Relaxed structures from a DFT study of Rh(acac)3 adsorbed on Si-terminated MnP-type RhSi(011) (axes b < a < c) precovered with 2.5 N(CH3)2 per nm²

They can include metastable forms and reference structures, such as a clean host or a free molecule. Learned potentials proposed many of the starting structures, and made any amorphous part.

A slab (C8H24N4Rh48Si48), relaxed in rev-vdW-DF2 with the first 48 atoms held:
132
Lattice="13.2151 0 0 -5.5688 11.9845 0 0 0 25" pbc="T T F"
Si 12.645 1.027 6
Si 5.431 1.414 6
Si 7.949 4.023 6
Si 0.735 4.41 6
Si 3.253 7.019 6
Si 9.255 7.406 6
Si -1.443 10.016 6
Si 4.559 10.403 6
Rh 10.353 0.718 6.726
Rh 1.421 2.201 6.726
Rh 5.657 3.714 6.726
Rh 9.94 5.197 6.726
Rh 0.961 6.71 6.726
Rh 5.244 8.194 6.726
Rh -3.735 9.707 6.726
Rh 0.548 11.19 6.726
Rh 3.475 0.243 6.992
Rh 7.711 1.756 6.992
Rh -1.221 3.239 6.992
Rh 3.015 4.752 6.992
Rh 7.298 6.235 6.992
Rh -1.681 7.748 6.992
Rh 2.602 9.231 6.992
Rh 6.838 10.744 6.992
Si 3.701 2.543 7.718
Si 9.702 2.93 7.718
Si -0.995 5.539 7.718
Si 5.006 5.926 7.718
Si 7.524 8.535 7.718
Si 0.31 8.922 7.718
Si 2.828 11.531 7.718
Si -4.386 11.918 7.718
Si 0.161 2.173 8.795
Si 6.162 2.559 8.795
Si 8.68 5.169 8.795
Si 1.466 5.556 8.795
Si 3.984 8.165 8.795
Si -3.23 8.552 8.795
Si -0.712 11.161 8.795
Si 5.289 11.548 8.795
Rh 6.848 0.35 9.521
Rh 11.084 1.863 9.521
Rh 2.152 3.346 9.521
Rh 6.388 4.859 9.521
Rh -2.544 6.343 9.521
Rh 1.692 7.856 9.521
Rh 5.975 9.339 9.521
Rh -3.004 10.852 9.521
Rh 4.228 1.387 9.708
Rh 8.439 2.922 9.731
Rh -0.462 4.384 9.721
Rh 3.741 5.926 9.716
Rh 8.055 7.385 9.726
Rh -0.962 8.919 9.706
Rh 3.355 10.383 9.713
Rh 7.561 11.911 9.722
Si 9.122 0.702 10.484
Si 1.943 1.072 10.465
Si 4.42 3.699 10.46
Si 10.462 4.09 10.482
Si -0.282 6.713 10.457
Si 5.755 7.073 10.474
Si 8.26 9.707 10.481
Si 1.049 10.063 10.46
Si 5.593 0.44 11.671
Si 11.695 0.785 11.667
Si 0.946 3.404 11.705
Si 6.986 3.766 11.676
Si 9.485 6.411 11.716
Si 2.262 6.803 11.709
Si 4.75 9.463 11.665
Si -2.431 9.796 11.708
Rh 3.297 0.159 12.201
Rh 7.689 1.55 12.25
Rh -1.396 3.169 12.235
Rh 3 4.579 12.175
Rh 7.127 6.138 12.238
Rh -1.673 7.564 12.192
Rh 2.45 9.156 12.18
Rh 6.861 10.555 12.243
Rh 0.71 1.136 12.428
Rh 9.211 4.143 12.446
Rh 0.299 5.605 12.402
Rh 8.839 8.595 12.442
Rh 4.97 2.614 12.467
Rh 4.533 7.16 12.485
Rh -0.172 10.106 12.463
Rh 4.141 11.633 12.514
Si 9.932 1.963 13.037
Si 5.2 4.927 13.022
Si 6.549 8.33 13.025
Si 1.819 11.282 13.034
Si 2.693 2.288 13.311
Si -1.958 5.352 13.299
Si 0.497 7.897 13.301
Si -4.142 10.944 13.312
H 0.4 2.008 14.92
H 1.12 5.664 14.889
H -2.264 7.607 14.942
N 2.427 2.573 15.007
N -2.173 5.506 15.02
N 0.848 7.751 14.997
N -3.925 10.812 15.034
H -1.975 11.602 14.973
H 4.394 3.229 15.366
H 11.121 3.438 15.403
H 0.662 9.81 15.383
H 7.361 10.055 15.402
C 1.215 6.49 15.614
C 1.146 2.356 15.654
C -2.441 6.785 15.653
C -2.659 11.108 15.681
C 3.454 3.054 15.91
C 10.893 4.379 15.923
C 0.931 8.879 15.904
C 8.305 10.239 15.934
H 2.266 6.512 15.966
H 9.721 6.844 15.994
H -2.171 10.18 16.042
H 0.771 3.295 16.106
H 9.865 4.317 16.329
H 1.952 8.991 16.317
H 3.148 4.001 16.396
H 8.658 9.284 16.369
H 1.222 1.599 16.458
H 0.566 6.267 16.484
H -1.789 6.932 16.536
H -2.808 11.771 16.554
H 3.657 2.313 16.708
H -1.626 4.478 16.779
H 0.231 8.751 16.753
H 8.098 10.934 16.77

A slab (C8H24N4Rh48Si48), relaxed in rev-vdW-DF2 with the first 48 atoms held:
132
Lattice="13.2151 0 0 -5.5688 11.9845 0 0 0 25" pbc="T T F"
Si 12.645 1.027 6
Si 5.431 1.414 6
Si 7.949 4.023 6
Si 0.735 4.41 6
Si 3.253 7.019 6
Si 9.255 7.406 6
Si -1.443 10.016 6
Si 4.559 10.403 6
Rh 10.353 0.718 6.726
Rh 1.421 2.201 6.726
Rh 5.657 3.714 6.726
Rh 9.94 5.197 6.726
Rh 0.961 6.71 6.726
Rh 5.244 8.194 6.726
Rh -3.735 9.707 6.726
Rh 0.548 11.19 6.726
Rh 3.475 0.243 6.992
Rh 7.711 1.756 6.992
Rh -1.221 3.239 6.992
Rh 3.015 4.752 6.992
Rh 7.298 6.235 6.992
Rh -1.681 7.748 6.992
Rh 2.602 9.231 6.992
Rh 6.838 10.744 6.992
Si 3.701 2.543 7.718
Si 9.702 2.93 7.718
Si -0.995 5.539 7.718
Si 5.006 5.926 7.718
Si 7.524 8.535 7.718
Si 0.31 8.922 7.718
Si 2.828 11.531 7.718
Si -4.386 11.918 7.718
Si 0.161 2.173 8.795
Si 6.162 2.559 8.795
Si 8.68 5.169 8.795
Si 1.466 5.556 8.795
Si 3.984 8.165 8.795
Si -3.23 8.552 8.795
Si -0.712 11.161 8.795
Si 5.289 11.548 8.795
Rh 6.848 0.35 9.521
Rh 11.084 1.863 9.521
Rh 2.152 3.346 9.521
Rh 6.388 4.859 9.521
Rh -2.544 6.343 9.521
Rh 1.692 7.856 9.521
Rh 5.975 9.339 9.521
Rh -3.004 10.852 9.521
Rh 4.228 1.387 9.708
Rh 8.439 2.922 9.73
Rh -0.462 4.384 9.722
Rh 3.741 5.926 9.716
Rh 8.055 7.385 9.727
Rh -0.962 8.919 9.706
Rh 3.355 10.383 9.713
Rh 7.561 11.911 9.722
Si 9.121 0.702 10.484
Si 1.943 1.072 10.466
Si 4.42 3.699 10.46
Si 10.462 4.09 10.482
Si -0.283 6.713 10.457
Si 5.755 7.073 10.474
Si 8.26 9.707 10.481
Si 1.048 10.064 10.46
Si 5.593 0.441 11.671
Si 11.695 0.785 11.667
Si 0.946 3.405 11.705
Si 6.986 3.766 11.676
Si 9.485 6.411 11.716
Si 2.262 6.803 11.708
Si 4.75 9.463 11.665
Si -2.432 9.796 11.709
Rh 3.297 0.159 12.202
Rh 7.689 1.551 12.25
Rh -1.396 3.169 12.235
Rh 3 4.579 12.175
Rh 7.127 6.139 12.239
Rh -1.673 7.565 12.192
Rh 2.449 9.157 12.18
Rh 6.86 10.555 12.242
Rh 0.709 1.136 12.427
Rh 9.211 4.143 12.446
Rh 0.299 5.606 12.404
Rh 8.839 8.595 12.442
Rh 4.97 2.614 12.468
Rh 4.532 7.161 12.484
Rh -0.172 10.107 12.462
Rh 4.141 11.633 12.514
Si 9.932 1.964 13.037
Si 5.2 4.927 13.022
Si 6.549 8.33 13.025
Si 1.819 11.283 13.034
Si 2.692 2.289 13.311
Si -1.958 5.353 13.3
Si 0.497 7.898 13.3
Si -4.144 10.945 13.312
H 0.394 2.018 14.915
H 1.174 5.68 14.887
H -2.233 7.611 14.945
N 2.422 2.579 15.005
N -2.172 5.508 15.021
N 0.851 7.759 14.996
N -3.932 10.816 15.035
H -1.98 11.599 14.976
H 4.39 3.228 15.369
H 11.09 3.44 15.407
H 0.627 9.815 15.377
H 7.351 10.067 15.399
C 1.138 2.368 15.649
C 1.233 6.504 15.618
C -2.428 6.791 15.654
C -2.669 11.115 15.686
C 3.447 3.06 15.91
C 10.871 4.384 15.924
C 0.905 8.889 15.902
C 8.292 10.252 15.934
H 2.275 6.551 15.993
H 9.731 6.865 15.984
H 0.763 3.31 16.094
H -2.187 10.19 16.06
H 9.838 4.336 16.321
H 1.92 9.019 16.325
H 3.144 4.01 16.391
H 8.641 9.299 16.377
H 1.21 1.615 16.458
H 0.571 6.263 16.472
H -1.784 6.926 16.543
H -2.82 11.789 16.55
H 3.644 2.321 16.712
H 0.2 8.751 16.744
H -1.655 4.474 16.785
H 8.083 10.953 16.764

A slab (C8H24N4Rh48Si48), relaxed in rev-vdW-DF2 with the first 48 atoms held:
132
Lattice="13.2151 0 0 -5.5688 11.9845 0 0 0 25" pbc="T T F"
Si 12.645 1.027 6
Si 5.431 1.414 6
Si 7.949 4.023 6
Si 0.735 4.41 6
Si 3.253 7.019 6
Si 9.255 7.406 6
Si -1.443 10.016 6
Si 4.559 10.403 6
Rh 10.353 0.718 6.726
Rh 1.421 2.201 6.726
Rh 5.657 3.714 6.726
Rh 9.94 5.197 6.726
Rh 0.961 6.71 6.726
Rh 5.244 8.194 6.726
Rh -3.735 9.707 6.726
Rh 0.548 11.19 6.726
Rh 3.475 0.243 6.992
Rh 7.711 1.756 6.992
Rh -1.221 3.239 6.992
Rh 3.015 4.752 6.992
Rh 7.298 6.235 6.992
Rh -1.681 7.748 6.992
Rh 2.602 9.231 6.992
Rh 6.838 10.744 6.992
Si 3.701 2.543 7.718
Si 9.702 2.93 7.718
Si -0.995 5.539 7.718
Si 5.006 5.926 7.718
Si 7.524 8.535 7.718
Si 0.31 8.922 7.718
Si 2.828 11.531 7.718
Si -4.386 11.918 7.718
Si 0.161 2.173 8.795
Si 6.162 2.559 8.795
Si 8.68 5.169 8.795
Si 1.466 5.556 8.795
Si 3.984 8.165 8.795
Si -3.23 8.552 8.795
Si -0.712 11.161 8.795
Si 5.289 11.548 8.795
Rh 6.848 0.35 9.521
Rh 11.084 1.863 9.521
Rh 2.152 3.346 9.521
Rh 6.388 4.859 9.521
Rh -2.544 6.343 9.521
Rh 1.692 7.856 9.521
Rh 5.975 9.339 9.521
Rh -3.004 10.852 9.521
Rh 4.228 1.391 9.715
Rh 8.436 2.926 9.729
Rh -0.467 4.384 9.723
Rh 3.736 5.922 9.725
Rh 8.057 7.383 9.71
Rh -0.962 8.918 9.706
Rh 3.355 10.383 9.716
Rh 7.562 11.91 9.725
Si 9.122 0.708 10.479
Si 1.93 1.073 10.467
Si 4.429 3.716 10.477
Si 10.455 4.089 10.483
Si -0.283 6.713 10.46
Si 5.758 7.067 10.458
Si 8.255 9.702 10.475
Si 1.049 10.061 10.46
Si 5.599 0.433 11.668
Si 11.703 0.787 11.671
Si 0.91 3.436 11.672
Si 6.945 3.796 11.713
Si 9.48 6.41 11.707
Si 2.259 6.789 11.712
Si 4.743 9.45 11.669
Si -2.437 9.779 11.704
Rh 3.301 0.145 12.206
Rh 7.691 1.555 12.244
Rh -1.406 3.174 12.241
Rh 3.015 4.556 12.228
Rh 7.131 6.149 12.195
Rh -1.679 7.559 12.196
Rh 2.442 9.149 12.18
Rh 6.85 10.547 12.235
Rh 4.999 2.61 12.445
Rh 9.198 4.144 12.444
Rh 0.294 5.614 12.416
Rh 4.525 7.133 12.444
Rh 8.829 8.595 12.438
Rh 0.712 1.139 12.469
Rh -0.176 10.104 12.461
Rh 4.14 11.63 12.501
Si 9.924 1.963 13.03
Si 2.711 2.316 13.031
Si 6.533 8.303 13.019
Si 1.821 11.285 13.03
Si 5.226 4.95 13.297
Si -1.976 5.353 13.304
Si 0.49 7.904 13.307
Si -4.157 10.918 13.308
H 1.125 5.692 14.925
H -2.357 7.596 14.947
N 5.441 4.874 15.023
N -2.187 5.499 15.026
H 7.29 5.88 14.974
N 0.84 7.778 15.005
N -3.947 10.828 15.033
H -2.079 11.797 14.991
H 11.206 3.437 15.401
H 3.616 3.89 15.393
H 0.627 9.839 15.367
H 7.415 9.896 15.389
C 1.224 6.529 15.636
C 6.648 5.337 15.685
C -2.466 6.771 15.669
C -2.746 11.292 15.706
C 4.536 4.178 15.921
C 10.969 4.368 15.933
C 0.911 8.918 15.897
C 8.324 10.188 15.932
H 2.279 6.565 15.974
H 7.232 4.484 16.085
H 9.714 6.793 16.068
H -2.19 10.442 16.151
H 5.002 3.264 16.337
H 1.932 9.049 16.305
H 9.965 4.267 16.391
H 8.761 9.284 16.4
H 2.572 0.013 16.52
H 6.401 6.008 16.53
H 0.588 6.316 16.517
H -1.774 6.947 16.515
H 8.032 10.882 16.741
H -1.513 4.492 16.753
H 4.257 4.832 16.768
H 0.216 8.79 16.75

A slab (C8H24N4Rh48Si48), relaxed in rev-vdW-DF2 with the first 48 atoms held:
132
Lattice="13.2151 0 0 -5.5688 11.9845 0 0 0 25" pbc="T T F"
Si 12.645 1.027 6
Si 5.431 1.414 6
Si 7.949 4.023 6
Si 0.735 4.41 6
Si 3.253 7.019 6
Si 9.255 7.406 6
Si -1.443 10.016 6
Si 4.559 10.403 6
Rh 10.353 0.718 6.726
Rh 1.421 2.201 6.726
Rh 5.657 3.714 6.726
Rh 9.94 5.197 6.726
Rh 0.961 6.71 6.726
Rh 5.244 8.194 6.726
Rh -3.735 9.707 6.726
Rh 0.548 11.19 6.726
Rh 3.475 0.243 6.992
Rh 7.711 1.756 6.992
Rh -1.221 3.239 6.992
Rh 3.015 4.752 6.992
Rh 7.298 6.235 6.992
Rh -1.681 7.748 6.992
Rh 2.602 9.231 6.992
Rh 6.838 10.744 6.992
Si 3.701 2.543 7.718
Si 9.702 2.93 7.718
Si -0.995 5.539 7.718
Si 5.006 5.926 7.718
Si 7.524 8.535 7.718
Si 0.31 8.922 7.718
Si 2.828 11.531 7.718
Si -4.386 11.918 7.718
Si 0.161 2.173 8.795
Si 6.162 2.559 8.795
Si 8.68 5.169 8.795
Si 1.466 5.556 8.795
Si 3.984 8.165 8.795
Si -3.23 8.552 8.795
Si -0.712 11.161 8.795
Si 5.289 11.548 8.795
Rh 6.848 0.35 9.521
Rh 11.084 1.863 9.521
Rh 2.152 3.346 9.521
Rh 6.388 4.859 9.521
Rh -2.544 6.343 9.521
Rh 1.692 7.856 9.521
Rh 5.975 9.339 9.521
Rh -3.004 10.852 9.521
Rh 4.23 1.388 9.708
Rh 8.433 2.92 9.725
Rh -0.46 4.391 9.714
Rh 3.741 5.924 9.713
Rh 8.05 7.386 9.73
Rh -0.96 8.918 9.724
Rh 3.357 10.383 9.713
Rh 7.558 11.915 9.719
Si 9.118 0.717 10.481
Si 1.942 1.073 10.46
Si 4.422 3.7 10.46
Si 10.451 4.072 10.463
Si -0.273 6.716 10.472
Si 5.748 7.071 10.479
Si 8.257 9.714 10.481
Si 1.054 10.066 10.464
Si 5.603 0.452 11.674
Si 11.649 0.802 11.7
Si 0.954 3.41 11.703
Si 6.996 3.763 11.68
Si 9.437 6.436 11.679
Si 2.269 6.812 11.704
Si 4.746 9.448 11.662
Si -2.434 9.8 11.717
Rh 3.298 0.165 12.196
Rh 7.703 1.554 12.241
Rh -1.375 3.161 12.185
Rh 3.003 4.585 12.177
Rh 7.122 6.134 12.244
Rh -1.681 7.555 12.231
Rh 2.444 9.166 12.195
Rh 6.85 10.56 12.236
Rh 0.696 1.134 12.412
Rh 0.318 5.618 12.433
Rh 8.832 8.605 12.444
Rh 4.97 2.617 12.467
Rh 9.23 4.124 12.465
Rh 4.534 7.16 12.497
Rh -0.174 10.12 12.46
Rh 4.135 11.623 12.46
Si 5.198 4.921 13.027
Si -1.976 5.316 13.027
Si 6.544 8.337 13.033
Si 1.825 11.306 13.043
Si 9.933 1.939 13.312
Si 2.683 2.286 13.304
Si 0.527 7.927 13.303
Si -4.154 10.961 13.303
H 0.366 2.038 14.893
H 0.728 5.667 14.938
N 10.24 1.804 15.019
N 2.406 2.558 15
N 0.797 7.772 15.013
N -3.941 10.837 15.027
H -1.991 11.627 14.969
H 4.686 11.682 14.963
H 4.383 3.17 15.376
H 10.329 3.877 15.368
H 0.925 9.838 15.38
H 7.349 10.073 15.394
C 1.118 2.351 15.636
C 10.296 0.521 15.696
C 0.889 6.48 15.667
C -2.669 11.114 15.669
C 10.342 2.931 15.927
C 3.435 3.015 15.913
C 0.994 8.884 15.921
C 8.297 10.244 15.922
H -2.178 10.175 15.997
H 0.761 3.287 16.111
H 1.893 6.334 16.113
H 11.242 0.421 16.263
H 8.653 9.278 16.33
H 9.455 0.399 16.406
H 1.175 1.573 16.423
H 3.147 3.968 16.398
H 1.985 8.829 16.411
H 11.28 2.881 16.512
H 0.136 6.382 16.473
H 9.496 2.946 16.64
H -2.81 11.753 16.562
H 3.616 2.269 16.711
H 0.222 8.886 16.714
H 8.099 10.919 16.776

A slab (C23H45N4O6Rh49Si48), relaxed in rev-vdW-DF2 with the first 48 atoms held:
175
Lattice="13.2151 0 0 -5.5688 11.9845 0 0 0 30" pbc="T T F"
Si 12.645 1.027 6
Si 5.431 1.414 6
Si 7.949 4.023 6
Si 0.735 4.41 6
Si 3.253 7.019 6
Si 9.255 7.406 6
Si -1.443 10.016 6
Si 4.559 10.403 6
Rh 10.353 0.718 6.726
Rh 1.421 2.201 6.726
Rh 5.657 3.714 6.726
Rh 9.94 5.197 6.726
Rh 0.961 6.71 6.726
Rh 5.244 8.194 6.726
Rh -3.735 9.707 6.726
Rh 0.548 11.19 6.726
Rh 3.475 0.243 6.992
Rh 7.711 1.756 6.992
Rh -1.221 3.239 6.992
Rh 3.015 4.752 6.992
Rh 7.298 6.235 6.992
Rh -1.681 7.748 6.992
Rh 2.602 9.231 6.992
Rh 6.838 10.744 6.992
Si 3.701 2.543 7.718
Si 9.702 2.93 7.718
Si -0.995 5.539 7.718
Si 5.006 5.926 7.718
Si 7.524 8.535 7.718
Si 0.31 8.922 7.718
Si 2.828 11.531 7.718
Si -4.386 11.918 7.718
Si 0.161 2.173 8.795
Si 6.162 2.559 8.795
Si 8.68 5.169 8.795
Si 1.466 5.556 8.795
Si 3.984 8.165 8.795
Si -3.23 8.552 8.795
Si -0.712 11.161 8.795
Si 5.289 11.548 8.795
Rh 6.848 0.35 9.521
Rh 11.084 1.863 9.521
Rh 2.152 3.346 9.521
Rh 6.388 4.859 9.521
Rh -2.544 6.343 9.521
Rh 1.692 7.856 9.521
Rh 5.975 9.339 9.521
Rh -3.004 10.852 9.521
Rh 8.431 2.92 9.714
Rh -0.461 4.392 9.718
Rh 3.737 5.941 9.696
Rh 8.06 7.39 9.725
Rh -0.961 8.913 9.722
Rh 3.363 10.384 9.709
Rh 7.569 11.919 9.731
Rh 4.252 1.424 9.759
Si 4.406 3.746 10.427
Si 1.058 10.053 10.444
Si 9.136 0.72 10.466
Si 1.931 1.082 10.492
Si 10.47 4.069 10.464
Si -0.287 6.701 10.508
Si 5.759 7.073 10.464
Si 8.249 9.709 10.487
Si 5.597 0.398 11.664
Si 11.677 0.802 11.709
Si 0.915 3.442 11.713
Si 6.959 3.748 11.659
Si 9.464 6.386 11.712
Si 2.219 6.781 11.729
Si 4.779 9.402 11.683
Si -2.445 9.78 11.732
Rh 2.996 4.567 12.141
Rh 3.281 0.14 12.212
Rh 7.722 1.527 12.21
Rh -1.399 3.159 12.214
Rh 7.112 6.115 12.204
Rh -1.699 7.551 12.238
Rh 2.442 9.122 12.158
Rh 6.863 10.552 12.242
Rh 4.96 2.536 12.437
Rh 9.195 4.081 12.394
Rh 4.513 7.116 12.44
Rh 8.828 8.578 12.442
Rh -0.179 10.092 12.442
Rh 4.149 11.576 12.418
Rh 0.711 1.167 12.489
Rh 0.267 5.616 12.51
Si 1.848 11.266 12.967
Si 5.191 4.905 13.098
Si 6.557 8.275 13.142
Si 2.704 2.372 13.225
Si 9.956 1.904 13.281
Si -2.069 5.28 13.319
Si -4.179 10.948 13.312
Si 0.479 7.913 13.351
C 5.004 2.866 14.622
O 5.375 4.276 14.734
H 8.59 4.846 14.733
H 4.438 10.137 14.824
H 7.045 2.235 14.893
H -1.124 2.638 14.927
H 2.984 9.082 14.915
H -1.906 10.664 14.941
H 5.842 0.926 14.988
N 10.254 1.628 14.992
N 10.623 5.379 14.994
C 3.592 2.6 15.105
N 0.777 8 15.083
N -3.982 10.9 15.07
H 0.214 10.024 15.198
C 6.043 1.974 15.261
H 1.543 6.054 15.264
H 9.201 7.14 15.258
H 8.543 0.455 15.359
H 3.456 1.544 15.387
O 4.25 6.954 15.393
C 4.826 8.093 15.382
C 6.243 8.295 15.406
C 3.959 9.304 15.366
H 7.221 11.358 15.423
C 9.413 4.714 15.466
H 6.556 9.336 15.486
H 9.532 3.633 15.622
H -1.025 6.597 15.599
C 11.447 2.117 15.653
H 8.757 8.801 15.657
C -2.689 10.783 15.705
C 9.38 0.916 15.901
H 1.206 2.061 15.946
H 0.759 3.781 15.891
C 1.326 6.929 15.892
C 7.188 7.359 15.938
C 0.458 9.178 15.861
C 2.856 3.454 16.002
C -1.72 5.871 16.035
C 8.625 7.761 15.969
C -5.054 11.226 15.982
H 12.016 1.28 16.093
C 1.45 3.052 16.347
H -2.445 11.68 16.315
H 9.933 0.117 16.432
H 6.019 2.071 16.358
H 9.083 5.166 16.413
Rh 5.051 5.41 16.416
O 6.899 6.207 16.392
H 2.268 7.239 16.368
H 3.814 9.613 16.419
H -2.645 9.91 16.387
H 0.721 0.181 16.532
H 11.203 2.816 16.481
O 3.205 4.581 16.481
H -1.137 5.066 16.529
H -0.411 8.999 16.526
H 1.312 9.474 16.503
H 8.961 1.597 16.673
H 0.636 6.628 16.703
H -2.3 6.379 16.827
H 8.017 10.443 16.757
H 9.043 7.588 16.973
H 1.298 3.082 17.436
O 5.787 3.936 17.55
O 4.614 6.607 17.974
C 5.907 4.033 18.822
H 7.57 2.703 19.032
H 5.99 1.927 19.215
C 4.884 6.294 19.187
C 6.564 2.834 19.458
C 5.495 5.109 19.623
H 4.99 8.292 19.951
H 3.401 7.528 20.111
C 4.483 7.345 20.19
H 6.641 2.934 20.547
H 5.665 5.012 20.694
H 4.728 7.052 21.217

A slab (C23H45N4O6Rh49Si48), relaxed in rev-vdW-DF2 with the first 48 atoms held:
175
Lattice="13.2151 0 0 -5.5688 11.9845 0 0 0 30" pbc="T T F"
Si 12.645 1.027 6
Si 5.431 1.414 6
Si 7.949 4.023 6
Si 0.735 4.41 6
Si 3.253 7.019 6
Si 9.255 7.406 6
Si -1.443 10.016 6
Si 4.559 10.403 6
Rh 10.353 0.718 6.726
Rh 1.421 2.201 6.726
Rh 5.657 3.714 6.726
Rh 9.94 5.197 6.726
Rh 0.961 6.71 6.726
Rh 5.244 8.194 6.726
Rh -3.735 9.707 6.726
Rh 0.548 11.19 6.726
Rh 3.475 0.243 6.992
Rh 7.711 1.756 6.992
Rh -1.221 3.239 6.992
Rh 3.015 4.752 6.992
Rh 7.298 6.235 6.992
Rh -1.681 7.748 6.992
Rh 2.602 9.231 6.992
Rh 6.838 10.744 6.992
Si 3.701 2.543 7.718
Si 9.702 2.93 7.718
Si -0.995 5.539 7.718
Si 5.006 5.926 7.718
Si 7.524 8.535 7.718
Si 0.31 8.922 7.718
Si 2.828 11.531 7.718
Si -4.386 11.918 7.718
Si 0.161 2.173 8.795
Si 6.162 2.559 8.795
Si 8.68 5.169 8.795
Si 1.466 5.556 8.795
Si 3.984 8.165 8.795
Si -3.23 8.552 8.795
Si -0.712 11.161 8.795
Si 5.289 11.548 8.795
Rh 6.848 0.35 9.521
Rh 11.084 1.863 9.521
Rh 2.152 3.346 9.521
Rh 6.388 4.859 9.521
Rh -2.544 6.343 9.521
Rh 1.692 7.856 9.521
Rh 5.975 9.339 9.521
Rh -3.004 10.852 9.521
Rh 8.431 2.916 9.718
Rh -0.462 4.39 9.711
Rh 3.737 5.939 9.692
Rh 8.052 7.388 9.728
Rh -0.962 8.918 9.713
Rh 3.36 10.382 9.715
Rh 7.567 11.922 9.731
Rh 4.26 1.424 9.767
Si 4.414 3.744 10.43
Si 9.116 0.706 10.496
Si 1.935 1.079 10.488
Si 10.452 4.068 10.458
Si -0.264 6.713 10.472
Si 5.747 7.071 10.47
Si 8.238 9.715 10.47
Si 1.077 10.06 10.453
Si 5.662 0.378 11.723
Si 11.648 0.787 11.739
Si 0.942 3.408 11.71
Si 6.977 3.765 11.689
Si 9.428 6.417 11.674
Si 2.248 6.805 11.71
Si 4.728 9.448 11.674
Si -2.445 9.779 11.68
Rh 3.006 4.578 12.129
Rh 3.308 0.151 12.198
Rh 7.707 1.548 12.219
Rh -1.379 3.136 12.186
Rh 7.114 6.125 12.225
Rh -1.69 7.537 12.211
Rh 2.418 9.134 12.197
Rh 6.837 10.552 12.243
Rh 4.967 2.562 12.444
Rh 9.217 4.116 12.448
Rh 0.309 5.587 12.427
Rh 8.829 8.602 12.431
Rh -0.193 10.091 12.388
Rh 0.709 1.128 12.49
Rh 4.519 7.143 12.469
Rh 4.101 11.599 12.487
Si -1.982 5.294 13.028
Si 6.542 8.305 13.007
Si 5.165 4.941 13.143
Si 2.714 2.353 13.196
Si 9.893 1.921 13.303
Si 0.498 7.925 13.288
Si -4.152 10.91 13.285
Si 1.813 11.189 13.349
C 4.913 2.966 14.634
H 6.975 2.433 14.813
O 5.261 4.359 14.802
H -2.643 8.967 14.765
H -0.519 10.552 14.848
H 5.856 1.073 14.906
H 11.449 0.305 15.046
N 10.189 1.984 15.027
N 0.629 7.705 15.013
H 2.652 8.252 15.005
N -3.756 10.736 14.986
C 3.473 2.672 15.061
H 0.713 2.812 15.127
H 4.577 9.405 15.054
N 1.477 11.186 15.068
C 6 2.11 15.208
H 9.042 3.739 15.25
H -1.336 7.006 15.289
H 0.914 0.576 15.45
H 3.369 1.654 15.47
C -3.125 9.564 15.555
C 0.201 10.81 15.644
H 3.387 11.873 15.57
C 11.149 1.138 15.701
C 1.892 7.88 15.705
C 9.795 3.146 15.795
C 2.622 3.618 15.778
H 6.071 9.999 15.848
O 4.783 7.007 15.858
C -0.418 7.188 15.866
C 5.214 9.321 15.947
H 12.06 1.705 15.975
C 1.184 3.251 16.023
H 10.66 3.814 16.009
C -4.229 11.686 15.962
H 2.243 6.924 16.12
H -3.849 8.909 16.074
C 2.438 11.621 16.057
O 2.948 4.77 16.205
C 5.65 7.9 16.18
H -0.234 11.644 16.235
H 6.012 2.179 16.306
H 0.625 4.146 16.325
H -0.11 6.239 16.349
H -2.354 9.863 16.291
H 0.299 9.945 16.322
H 9.487 6.141 16.494
H 1.799 8.601 16.543
H 2.162 0.038 16.629
H 7.654 0.532 16.608
H 10.728 0.719 16.638
H -5.022 11.259 16.615
Rh 4.884 5.178 16.662
C 6.916 7.666 16.735
H -0.656 7.905 16.678
H 1.13 2.513 16.84
H 9.349 2.842 16.763
H 4.611 9.636 16.817
H 2.62 10.821 16.802
H 7.555 8.538 16.859
C 7.459 6.425 17.096
O 6.817 5.316 17.158
C 8.925 6.318 17.427
O 4.852 3.379 17.583
H 9.307 7.244 17.877
H 9.102 5.469 18.099
O 4.373 6.157 18.332
H 3.81 1.192 18.611
C 4.501 3.211 18.803
H 5.508 1.34 19.082
C 4.507 1.767 19.241
C 4.085 5.591 19.443
C 4.124 4.214 19.708
H 2.778 7.107 20.196
H 4.223 1.65 20.293
C 3.671 6.555 20.525
H 3.846 3.895 20.711
H 4.469 7.295 20.683
H 3.454 6.046 21.471
